Relaxed structures from a DFT study of Ru(cyclo[C(CH2CH3)CCHCHCH])(dmpd) adsorbed on Ru(10-15)

They can include metastable forms and reference structures, such as a clean host or a free molecule. Learned potentials proposed many of the starting structures, and made any amorphous part.

A slab (C14H19Ru101), relaxed in rev-vdW-DF2 with the first 50 atoms held:
134
Lattice="14.2115 0 0 -6.4626 11.9131 0 0 0 25" pbc="T T F"
Ru 7.378 0.919 6
Ru 6.086 3.301 6
Ru 4.793 5.684 6
Ru 3.501 8.067 6
Ru 2.208 10.449 6
Ru 0.273 0.148 6.134
Ru -1.02 2.53 6.134
Ru -2.312 4.913 6.134
Ru -3.605 7.296 6.134
Ru -4.897 9.678 6.134
Ru 4.793 1.058 6.803
Ru 3.501 3.441 6.803
Ru 2.208 5.824 6.803
Ru 0.916 8.206 6.803
Ru -0.377 10.589 6.803
Ru 11.899 0.287 6.937
Ru 10.607 2.67 6.937
Ru 9.314 5.053 6.937
Ru 8.022 7.435 6.937
Ru 6.729 9.818 6.937
Ru 2.208 1.198 7.607
Ru 0.916 3.581 7.607
Ru -0.377 5.963 7.607
Ru -1.669 8.346 7.607
Ru -2.962 10.729 7.607
Ru 9.314 0.427 7.741
Ru 8.022 2.81 7.741
Ru 6.729 5.192 7.741
Ru 5.437 7.575 7.741
Ru 4.144 9.957 7.741
Ru -0.377 1.338 8.411
Ru -1.669 3.72 8.411
Ru -2.962 6.103 8.411
Ru -4.254 8.485 8.411
Ru -5.547 10.868 8.411
Ru 6.729 0.567 8.544
Ru 5.437 2.949 8.544
Ru 4.144 5.332 8.544
Ru 2.852 7.714 8.544
Ru 1.559 10.097 8.544
Ru 11.25 1.477 9.214
Ru 9.957 3.86 9.214
Ru 8.665 6.242 9.214
Ru 7.372 8.625 9.214
Ru 6.08 11.008 9.214
Ru 4.144 0.706 9.348
Ru 2.852 3.089 9.348
Ru 1.559 5.471 9.348
Ru 0.267 7.854 9.348
Ru -1.026 10.237 9.348
Ru 8.663 1.627 10.017
Ru 7.382 4.007 10.008
Ru 6.088 6.382 10
Ru 4.8 8.761 10.009
Ru 3.493 11.145 10.007
Ru 1.564 0.852 10.125
Ru 0.279 3.227 10.132
Ru -1.012 5.617 10.12
Ru -2.305 8 10.114
Ru -3.594 10.381 10.125
Ru 6.07 1.76 10.793
Ru 4.785 4.139 10.79
Ru 3.488 6.511 10.796
Ru 2.204 8.914 10.81
Ru 0.916 11.291 10.766
Ru 13.183 0.981 10.922
Ru 11.884 3.358 10.945
Ru 10.586 5.745 10.947
Ru 9.296 8.123 10.941
Ru 8.005 10.508 10.946
Ru 3.465 1.882 11.649
Ru -0.407 9.015 11.635
Ru -1.701 11.413 11.632
Ru 10.549 1.161 11.723
Ru 9.284 3.497 11.739
Ru 2.177 4.271 11.656
Ru 0.887 6.669 11.658
Ru 6.72 8.261 11.717
Ru 5.444 10.589 11.723
Ru 7.996 5.879 11.751
Ru 0.874 2.028 12.338
Ru -0.403 4.443 12.324
Ru -1.708 6.792 12.329
Ru -3.004 9.157 12.334
Ru -4.25 11.522 12.324
Ru 7.936 1.276 12.479
Ru 6.677 3.618 12.47
Ru 5.391 5.987 12.459
Ru 4.118 8.344 12.47
Ru 2.816 10.795 12.57
Ru 12.464 2.216 13.135
Ru 11.319 4.617 13.093
Ru 9.994 6.969 13.097
Ru 8.734 9.331 13.094
Ru 5.433 1.462 13.227
Ru 4.191 3.813 13.23
Ru 2.892 6.148 13.232
Ru 0.21 10.918 13.235
Ru 7.422 11.707 13.165
Ru 1.646 8.558 13.343
Ru 4.877 11.835 13.822
H 5.124 7.896 14.43
H 0.858 1.872 14.738
C 3.187 10.886 14.654
C 0.846 0.773 14.761
H 8.46 0.888 14.84
C 1.982 11.704 14.796
H 1.85 0.363 14.924
C -1.444 3.007 15.114
C 2.79 9.517 15.131
H 5.561 9.464 15.142
H -0.376 3.108 15.317
C 0.876 10.913 15.273
C 13.989 0.031 15.382
H -1.98 3.941 15.365
C 5.116 8.487 15.379
C 1.375 9.545 15.393
C 12.059 1.809 15.501
H 10.064 2.68 15.479
H -5.411 10.192 15.624
C 12.623 0.487 15.656
C 3.713 8.627 15.932
H 0.04 11.31 15.856
H 0.856 8.784 15.982
C 10.693 2.043 16.121
H 3.247 7.634 16.06
H 5.781 7.936 16.062
C 7.968 10.707 16.141
H 10.158 1.107 16.323
H 7.154 9.988 16.286
H 5.63 11.769 16.381
H 3.774 9.071 16.947
H 10.83 2.573 17.079
H -5.868 11.001 17.138

A slab (C14H19Ru101), relaxed in rev-vdW-DF2 with the first 50 atoms held:
134
Lattice="14.2115 0 0 -6.4626 11.9131 0 0 0 25" pbc="T T F"
Ru 7.378 0.919 6
Ru 6.086 3.301 6
Ru 4.793 5.684 6
Ru 3.501 8.067 6
Ru 2.208 10.449 6
Ru 0.273 0.148 6.134
Ru -1.02 2.53 6.134
Ru -2.312 4.913 6.134
Ru -3.605 7.296 6.134
Ru -4.897 9.678 6.134
Ru 4.793 1.058 6.803
Ru 3.501 3.441 6.803
Ru 2.208 5.824 6.803
Ru 0.916 8.206 6.803
Ru -0.377 10.589 6.803
Ru 11.899 0.287 6.937
Ru 10.607 2.67 6.937
Ru 9.314 5.053 6.937
Ru 8.022 7.435 6.937
Ru 6.729 9.818 6.937
Ru 2.208 1.198 7.607
Ru 0.916 3.581 7.607
Ru -0.377 5.963 7.607
Ru -1.669 8.346 7.607
Ru -2.962 10.729 7.607
Ru 9.314 0.427 7.741
Ru 8.022 2.81 7.741
Ru 6.729 5.192 7.741
Ru 5.437 7.575 7.741
Ru 4.144 9.957 7.741
Ru -0.377 1.338 8.411
Ru -1.669 3.72 8.411
Ru -2.962 6.103 8.411
Ru -4.254 8.485 8.411
Ru -5.547 10.868 8.411
Ru 6.729 0.567 8.544
Ru 5.437 2.949 8.544
Ru 4.144 5.332 8.544
Ru 2.852 7.714 8.544
Ru 1.559 10.097 8.544
Ru 11.25 1.477 9.214
Ru 9.957 3.86 9.214
Ru 8.665 6.242 9.214
Ru 7.372 8.625 9.214
Ru 6.08 11.008 9.214
Ru 4.144 0.706 9.348
Ru 2.852 3.089 9.348
Ru 1.559 5.471 9.348
Ru 0.267 7.854 9.348
Ru -1.026 10.237 9.348
Ru 8.669 1.615 10.015
Ru 7.381 4.006 10.011
Ru 6.089 6.38 10.008
Ru 4.786 8.759 10.01
Ru 3.488 11.148 10.03
Ru 1.563 0.852 10.125
Ru 0.273 3.23 10.124
Ru -1.027 5.622 10.11
Ru -2.313 7.997 10.114
Ru -3.598 10.384 10.117
Ru 6.077 1.763 10.803
Ru 4.794 4.137 10.798
Ru 3.49 6.511 10.796
Ru 2.197 8.912 10.762
Ru 0.919 11.289 10.81
Ru 13.18 0.99 10.94
Ru 11.882 3.366 10.917
Ru 10.593 5.743 10.949
Ru 9.287 8.133 10.942
Ru 8.015 10.519 10.947
Ru 0.882 6.622 11.633
Ru -0.417 9.043 11.625
Ru 10.576 1.164 11.749
Ru 3.468 1.884 11.655
Ru 9.309 3.497 11.713
Ru 2.175 4.264 11.654
Ru 6.711 8.262 11.713
Ru 5.461 10.587 11.713
Ru -1.688 11.417 11.659
Ru 8.002 5.882 11.753
Ru 0.875 2.032 12.334
Ru -0.396 4.438 12.315
Ru -1.701 6.818 12.324
Ru -3.009 9.167 12.333
Ru -4.256 11.55 12.334
Ru 7.95 1.253 12.491
Ru 6.679 3.628 12.478
Ru 5.401 5.986 12.466
Ru 4.088 8.38 12.484
Ru 2.827 10.771 12.65
Ru 12.527 2.249 13.132
Ru 11.324 4.607 13.147
Ru 9.987 6.991 13.089
Ru 8.736 9.357 13.099
Ru 7.371 11.715 13.135
Ru 5.479 1.44 13.239
Ru 4.18 3.812 13.232
Ru 1.481 8.488 13.227
Ru 0.257 10.989 13.245
Ru 2.891 6.143 13.263
Ru 4.881 11.853 13.87
C 3.862 10.231 14.55
C 4.294 8.792 14.605
H 6.427 8.988 14.742
H 5.851 7.332 14.893
H -0.132 0.366 15.042
H 9.559 2.192 14.979
C 3.089 8.018 14.977
C 2.462 10.273 14.956
H 9.235 3.93 15.101
C 5.626 8.373 15.195
C 12.348 2.374 15.281
C 11.336 3.427 15.257
C -2.496 4.808 15.274
C 1.998 8.921 15.256
C 6.585 11.88 15.327
H 1.976 11.164 15.365
H -0.849 2.733 15.53
C 9.873 3.12 15.483
H -1.45 5.068 15.46
H 3.164 7.029 15.466
C 12.085 0.971 15.697
H 10.994 5.517 15.696
H 1.151 8.694 15.907
H 6.655 10.979 15.94
H 9.675 3.019 16.565
H 10.12 0.866 16.685
C 5.66 8.469 16.726
C 11.182 0.668 16.878
H 6.662 8.221 17.109
H 5.402 9.481 17.072
H 4.942 7.772 17.184
H 4.808 11.527 17.17
H 11.478 1.295 17.737

A slab (C14H19Ru101), relaxed in rev-vdW-DF2 with the first 50 atoms held:
134
Lattice="14.2115 0 0 -6.4626 11.9131 0 0 0 25" pbc="T T F"
Ru 7.378 0.919 6
Ru 6.086 3.301 6
Ru 4.793 5.684 6
Ru 3.501 8.067 6
Ru 2.208 10.449 6
Ru 0.273 0.148 6.134
Ru -1.02 2.53 6.134
Ru -2.312 4.913 6.134
Ru -3.605 7.296 6.134
Ru -4.897 9.678 6.134
Ru 4.793 1.058 6.803
Ru 3.501 3.441 6.803
Ru 2.208 5.824 6.803
Ru 0.916 8.206 6.803
Ru -0.377 10.589 6.803
Ru 11.899 0.287 6.937
Ru 10.607 2.67 6.937
Ru 9.314 5.053 6.937
Ru 8.022 7.435 6.937
Ru 6.729 9.818 6.937
Ru 2.208 1.198 7.607
Ru 0.916 3.581 7.607
Ru -0.377 5.963 7.607
Ru -1.669 8.346 7.607
Ru -2.962 10.729 7.607
Ru 9.314 0.427 7.741
Ru 8.022 2.81 7.741
Ru 6.729 5.192 7.741
Ru 5.437 7.575 7.741
Ru 4.144 9.957 7.741
Ru -0.377 1.338 8.411
Ru -1.669 3.72 8.411
Ru -2.962 6.103 8.411
Ru -4.254 8.485 8.411
Ru -5.547 10.868 8.411
Ru 6.729 0.567 8.544
Ru 5.437 2.949 8.544
Ru 4.144 5.332 8.544
Ru 2.852 7.714 8.544
Ru 1.559 10.097 8.544
Ru 11.25 1.477 9.214
Ru 9.957 3.86 9.214
Ru 8.665 6.242 9.214
Ru 7.372 8.625 9.214
Ru 6.08 11.008 9.214
Ru 4.144 0.706 9.348
Ru 2.852 3.089 9.348
Ru 1.559 5.471 9.348
Ru 0.267 7.854 9.348
Ru -1.026 10.237 9.348
Ru 8.665 1.611 10.006
Ru 7.369 4.006 9.993
Ru 6.085 6.393 10.006
Ru 4.797 8.769 10.007
Ru 3.501 11.147 10.016
Ru 1.569 0.841 10.121
Ru 0.271 3.236 10.126
Ru -1.013 5.612 10.13
Ru -2.306 8.002 10.117
Ru -3.606 10.386 10.12
Ru 6.069 1.732 10.767
Ru 4.762 4.143 10.795
Ru 3.494 6.524 10.795
Ru 2.207 8.901 10.795
Ru 0.924 11.284 10.787
Ru 11.892 3.369 10.945
Ru 9.3 8.121 10.939
Ru 8.003 10.52 10.946
Ru 13.187 0.981 10.951
Ru 10.598 5.744 10.955
Ru 3.446 1.885 11.639
Ru -0.398 9.023 11.649
Ru -1.692 11.406 11.646
Ru 9.272 3.567 11.705
Ru 2.195 4.254 11.66
Ru 8.007 5.895 11.707
Ru 0.893 6.644 11.662
Ru 6.705 8.266 11.749
Ru 5.419 10.646 11.722
Ru 10.595 1.094 11.751
Ru 0.93 2.033 12.319
Ru -0.401 4.41 12.334
Ru -1.7 6.817 12.335
Ru -3.006 9.169 12.337
Ru -4.308 11.545 12.345
Ru 6.698 3.639 12.431
Ru 8.024 1.269 12.521
Ru 5.38 6.047 12.456
Ru 4.102 8.386 12.473
Ru 2.81 10.748 12.475
Ru 12.543 2.175 13.131
Ru 11.214 4.535 13.126
Ru 10.019 6.992 13.091
Ru 8.7 9.319 13.089
Ru 5.456 1.358 13.236
Ru 2.902 6.191 13.233
Ru 1.624 8.547 13.232
Ru 0.305 10.897 13.236
Ru 7.402 11.754 13.159
Ru 4.249 3.801 13.307
Ru 9.917 2.295 13.892
C 7.708 2.5 14.393
C 7.315 3.924 14.456
H 8.037 4.743 14.502
C 6.55 1.763 15.035
C 5.944 4.055 14.958
H -2.174 4.865 15.03
H 5.406 11.517 14.968
C 6.485 11.571 15.135
C -1.199 2.249 15.24
C 5.458 2.731 15.234
H 0.428 10.645 15.247
H 1.98 11.623 15.236
C 13.6 0.907 15.32
H -0.442 3.029 15.395
H 5.572 4.959 15.445
H 1.417 1.693 15.472
C 11.675 2.727 15.568
H 6.921 10.688 15.613
C 1.062 11.4 15.8
H -5.165 11.854 15.756
C 0.788 0.902 15.911
C 10.519 1.975 15.935
H 4.625 2.527 15.912
C 11.617 4.217 15.855
C 6.735 0.738 16.14
H 10.611 0.893 16.073
H 10.603 4.557 16.097
H 5.738 0.452 16.515
H 9.809 2.461 16.612
H -1.927 4.467 16.701
H 1.355 10.834 16.699
H 0.715 1.093 16.998
H 7.24 1.256 16.98

A slab (C14H19Ru101), relaxed in rev-vdW-DF2 with the first 50 atoms held:
134
Lattice="14.2115 0 0 -6.4626 11.9131 0 0 0 25" pbc="T T F"
Ru 7.378 0.919 6
Ru 6.086 3.301 6
Ru 4.793 5.684 6
Ru 3.501 8.067 6
Ru 2.208 10.449 6
Ru 0.273 0.148 6.134
Ru -1.02 2.53 6.134
Ru -2.312 4.913 6.134
Ru -3.605 7.296 6.134
Ru -4.897 9.678 6.134
Ru 4.793 1.058 6.803
Ru 3.501 3.441 6.803
Ru 2.208 5.824 6.803
Ru 0.916 8.206 6.803
Ru -0.377 10.589 6.803
Ru 11.899 0.287 6.937
Ru 10.607 2.67 6.937
Ru 9.314 5.053 6.937
Ru 8.022 7.435 6.937
Ru 6.729 9.818 6.937
Ru 2.208 1.198 7.607
Ru 0.916 3.581 7.607
Ru -0.377 5.963 7.607
Ru -1.669 8.346 7.607
Ru -2.962 10.729 7.607
Ru 9.314 0.427 7.741
Ru 8.022 2.81 7.741
Ru 6.729 5.192 7.741
Ru 5.437 7.575 7.741
Ru 4.144 9.957 7.741
Ru -0.377 1.338 8.411
Ru -1.669 3.72 8.411
Ru -2.962 6.103 8.411
Ru -4.254 8.485 8.411
Ru -5.547 10.868 8.411
Ru 6.729 0.567 8.544
Ru 5.437 2.949 8.544
Ru 4.144 5.332 8.544
Ru 2.852 7.714 8.544
Ru 1.559 10.097 8.544
Ru 11.25 1.477 9.214
Ru 9.957 3.86 9.214
Ru 8.665 6.242 9.214
Ru 7.372 8.625 9.214
Ru 6.08 11.008 9.214
Ru 4.144 0.706 9.348
Ru 2.852 3.089 9.348
Ru 1.559 5.471 9.348
Ru 0.267 7.854 9.348
Ru -1.026 10.237 9.348
Ru 8.671 1.627 10.023
Ru 7.386 4.008 10.02
Ru 6.087 6.384 10.011
Ru 4.793 8.77 10.023
Ru 3.507 11.152 10.028
Ru 1.567 0.852 10.118
Ru 0.276 3.233 10.119
Ru -1.012 5.611 10.117
Ru -2.316 7.989 10.118
Ru -3.614 10.377 10.112
Ru 6.065 1.757 10.808
Ru 4.787 4.139 10.794
Ru 3.49 6.529 10.793
Ru 2.196 8.899 10.796
Ru 0.913 11.283 10.773
Ru 13.164 0.977 10.934
Ru 11.879 3.363 10.935
Ru 10.587 5.74 10.946
Ru 9.285 8.119 10.935
Ru 8.015 10.518 10.925
Ru -0.404 9.025 11.598
Ru -1.666 11.43 11.615
Ru 10.583 1.123 11.741
Ru 3.465 1.884 11.655
Ru 9.288 3.497 11.749
Ru 2.182 4.27 11.658
Ru 7.996 5.885 11.744
Ru 0.88 6.655 11.655
Ru 6.703 8.276 11.72
Ru 5.427 10.647 11.725
Ru 0.869 2.005 12.34
Ru -0.415 4.395 12.336
Ru -1.709 6.767 12.328
Ru -2.977 9.121 12.373
Ru -4.325 11.598 12.358
Ru 7.978 1.25 12.469
Ru 6.679 3.632 12.474
Ru 5.38 6.004 12.476
Ru 4.092 8.383 12.484
Ru 2.852 10.768 12.464
Ru 12.57 2.219 13.092
Ru 11.303 4.572 13.092
Ru 10.019 6.952 13.091
Ru 8.723 9.353 13.146
Ru 7.469 11.706 13.149
Ru 4.188 3.824 13.227
Ru 2.907 6.186 13.226
Ru 0.278 10.969 13.247
Ru 5.433 1.41 13.28
Ru 1.551 8.592 13.348
Ru -2.139 10.618 14.082
H -0.786 7.603 14.893
H 6.676 1.647 15.013
C -0.078 8.427 14.994
H 5.911 8.815 14.958
C -0.47 9.852 14.957
H 2.229 0.08 15.161
H 7.166 7.588 15.236
C 7.903 9.649 15.197
C 7.445 11.04 15.19
C -4.927 9.217 15.279
C 0.742 10.622 15.339
H 9.358 8.145 15.529
C 1.257 8.299 15.497
C 6.846 8.606 15.502
C 1.818 9.611 15.472
H 6.393 11.151 15.494
C -3.503 11.331 15.629
H -6.122 11.775 15.693
H 5.302 0.782 15.849
C -3.733 9.944 15.766
H 2.818 9.857 15.832
C 6.35 1.105 15.943
H 1.728 7.4 15.892
H 8.334 0.305 16.18
C 0.83 11.852 16.223
H -2.878 11.81 16.39
H -2.686 8.173 16.474
H 6.623 8.629 16.586
H 6.396 1.866 16.737
C -2.989 9.169 16.834
H -2.089 9.698 17.173
H 0.669 11.519 17.269
H -3.658 9.01 17.699
